Relaxed surfaces of SrMgO2 (Pnma)

Miller indices refer to the conventional cell with roughly a = 5.8 Å, b = 3.3 Å, c = 11.3 Å. A slab's termination, or an adsorbate's site, needn't be the most stable one. Unless it was free, the lattice is the bulk crystal's, which may come from another functional.

A (101) slab (8 Mg, 16 O and 8 Sr atoms), relaxed in r2SCAN:
32
Lattice="3.3502 0 0 0 12.7259 0 0 0 25.2094" pbc="T T F"
Mg 2.513 4.159 7.908
O 0.838 3.275 8.402
O 2.513 5.932 8.476
Sr 2.513 10.918 8.855
Mg 2.513 7.776 8.979
O 0.838 8.955 8.954
O 0.838 12.51 9.345
Sr 2.513 1.681 9.78
Sr 0.838 5.461 10.267
O 2.513 7.253 10.984
O 2.513 10.988 11.422
Mg 0.838 12.113 11.393
O 2.513 3.915 11.513
Sr 0.838 9.01 11.571
O 0.838 1.323 11.72
Mg 0.838 3.225 12.287
Mg 2.513 6.832 12.922
O 2.513 8.734 13.49
Sr 2.513 1.047 13.638
O 0.838 6.142 13.696
Mg 2.513 10.67 13.816
O 0.838 11.795 13.788
O 0.838 2.804 14.225
Sr 2.513 4.595 14.942
Sr 0.838 8.375 15.429
O 2.513 10.272 15.865
Mg 0.838 2.281 16.23
O 2.513 1.102 16.255
Sr 0.838 11.865 16.354
O 0.838 4.125 16.733
O 2.513 6.782 16.807
Mg 0.838 5.898 17.301

A (100) slab (8 Mg, 16 O and 8 Sr atoms), relaxed in r2SCAN:
32
Lattice="3.3502 0 0 0 11.3129 0 0 0 27.8164" pbc="T T F"
O 0.838 10.963 7.918
Mg 2.513 9.918 7.974
Sr 2.513 1.553 8.668
O 2.513 8.638 9.318
O 0.838 2.763 9.812
Mg 2.513 7.172 10.577
Sr 0.838 9.776 10.752
O 2.513 0.454 10.912
O 0.838 6.116 10.992
Mg 0.838 1.451 11.332
Sr 2.513 4.157 11.259
O 2.513 8.477 12.16
O 0.838 2.741 12.749
Sr 0.838 7.073 13.483
Mg 2.513 9.747 13.653
O 2.513 5.14 13.943
O 0.838 10.797 13.873
Mg 0.838 4.091 14.164
Sr 2.513 1.417 14.334
O 2.513 8.398 15.067
O 0.838 2.82 15.657
Mg 2.513 7.107 16.484
Sr 0.838 9.814 16.557
O 2.513 0.46 16.824
O 0.838 6.111 16.905
Sr 2.513 4.119 17.065
Mg 0.838 1.516 17.24
O 2.513 8.419 18.005
O 0.838 2.982 18.498
Sr 0.838 7.21 19.148
Mg 0.838 4.262 19.842
O 2.513 5.306 19.899

A (302) slab (24 Mg, 48 O and 24 Sr atoms), relaxed in r2SCAN with the first 48 atoms held:
96
Lattice="3.3502 0 0 0 35.8846 0 0 0 29.1567" pbc="T T F"
O 2.513 13.51 12.194
Mg 0.838 14.596 12.222
O 0.838 31.452 12.193
Mg 0.838 5.487 12.27
O 0.838 28.064 12.255
Sr 0.838 11.518 12.399
Sr 0.838 20.616 12.355
O 2.513 34.091 12.389
Sr 2.513 2.968 13.212
O 0.838 16.28 13.221
Mg 2.513 8.999 13.341
Sr 2.513 29.755 13.256
O 0.838 0.976 13.417
O 2.513 18.918 13.417
O 2.513 22.306 13.355
Mg 2.513 35.774 13.388
O 0.838 8.16 14.031
O 2.513 26.102 14.031
O 0.838 4.772 14.093
Mg 0.838 18.079 14.107
Mg 0.838 27.188 14.06
O 2.513 10.799 14.227
Sr 0.838 24.111 14.236
Sr 0.838 33.208 14.192
Sr 2.513 15.56 15.049
Sr 2.513 6.463 15.093
O 0.838 28.872 15.059
Mg 2.513 12.482 15.226
Mg 2.513 21.592 15.178
O 2.513 34.899 15.193
O 0.838 13.569 15.254
O 2.513 31.511 15.255
O 2.513 2.81 15.868
Mg 0.838 3.896 15.897
O 0.838 17.364 15.93
O 0.838 20.753 15.868
Mg 0.838 30.672 15.945
Sr 0.838 9.916 16.03
Sr 0.838 0.819 16.073
O 2.513 23.391 16.064
O 0.838 5.58 16.896
Sr 2.513 19.055 16.93
Sr 2.513 28.153 16.887
O 2.513 11.607 17.03
Mg 2.513 34.184 17.016
O 2.513 8.219 17.092
Mg 2.513 25.075 17.063
O 0.838 26.161 17.092
O 0.838 35.042 7.717
Sr 2.513 1.209 7.885
Mg 2.513 7.197 8.023
Mg 2.513 34.033 8.036
O 0.838 6.243 8.38
O 0.838 2.716 8.588
O 2.513 8.842 8.88
Sr 2.513 4.497 9.497
Mg 2.513 10.598 9.643
O 0.838 11.788 9.707
Sr 2.513 13.739 9.707
O 2.513 33.215 9.702
Mg 2.513 19.815 9.81
O 0.838 18.856 10.196
O 2.513 0.889 10.356
O 0.838 15.335 10.393
Mg 0.838 1.964 10.46
Sr 0.838 8.081 10.577
O 2.513 21.455 10.675
Sr 0.838 34.767 10.667
Sr 2.513 17.093 11.297
O 0.838 3.681 11.355
Mg 2.513 32.26 11.405
O 2.513 6.308 11.539
O 2.513 9.787 11.534
Mg 2.513 23.202 11.492
O 0.838 24.418 11.577
Sr 2.513 26.43 11.554
Mg 0.838 7.277 17.603
Sr 0.838 13.254 17.724
O 2.513 15.254 17.712
O 0.838 33.348 17.735
Mg 0.838 16.473 17.794
O 0.838 29.894 17.759
O 2.513 0 17.995
Sr 0.838 22.582 17.986
O 0.838 18.22 18.612
Sr 2.513 31.579 18.674
O 2.513 24.356 18.899
O 2.513 20.823 19.089
Mg 0.838 19.862 19.474
Sr 0.838 35.18 19.475
Sr 0.838 25.952 19.577
O 2.513 27.933 19.607
Mg 0.838 29.117 19.669
O 0.838 30.92 20.395
O 2.513 33.587 20.835
Mg 0.838 32.608 21.189

A (201) slab (16 Mg, 32 O and 16 Sr atoms), relaxed in r2SCAN with the first 29 atoms held:
64
Lattice="3.3502 0 0 0 23.3644 0 0 0 28.8349" pbc="T T F"
O 2.513 17.069 12.047
O 2.513 8.911 12.216
O 2.513 20.451 12.252
Sr 2.513 4.52 12.738
Mg 0.838 16.178 12.669
O 2.513 0.818 13.224
Mg 0.838 1.898 13.338
Mg 2.513 10.511 13.344
Sr 0.838 22.181 13.272
Sr 2.513 13.593 13.41
O 0.838 11.591 13.458
Sr 0.838 7.889 13.944
Mg 2.513 19.596 14.013
O 0.838 15.322 14.43
O 0.838 3.499 14.466
O 0.838 18.705 14.635
O 2.513 6.114 14.869
O 2.513 21.32 15.038
O 2.513 9.496 15.074
Mg 0.838 5.223 15.491
Sr 2.513 16.929 15.56
O 2.513 13.227 16.046
Sr 0.838 11.225 16.094
Sr 2.513 2.638 16.232
Mg 0.838 14.307 16.16
Mg 2.513 22.92 16.166
O 0.838 0.636 16.28
Mg 2.513 8.64 16.835
Sr 0.838 20.298 16.766
O 0.838 10.222 7.633
Mg 2.513 9.194 7.872
Sr 2.513 12.259 7.958
Mg 2.513 18.221 8.557
O 0.838 13.704 8.775
O 0.838 17.233 8.847
O 2.513 8.25 9.47
O 2.513 19.794 9.53
Sr 2.513 15.416 9.823
O 2.513 11.745 10.397
Sr 0.838 9.728 10.55
Mg 2.513 21.476 10.454
Mg 0.838 12.813 10.582
O 0.838 22.649 10.64
Sr 2.513 1.28 10.772
Mg 2.513 7.181 11.1
Sr 0.838 18.889 11.174
O 0.838 2.784 11.595
O 0.838 14.453 11.607
O 0.838 6.326 11.838
O 0.838 15.99 17.141
O 0.838 4.305 17.235
O 0.838 7.749 17.483
O 2.513 18.523 17.801
O 2.513 10.258 17.947
O 2.513 22.041 17.915
Mg 0.838 17.542 18.142
Sr 2.513 5.898 18.287
Sr 0.838 0.185 18.729
O 2.513 2.198 18.916
Mg 0.838 3.359 19.08
Sr 0.838 9.421 19.364
O 0.838 5.106 19.946
O 2.513 7.732 20.597
Mg 0.838 6.724 20.872
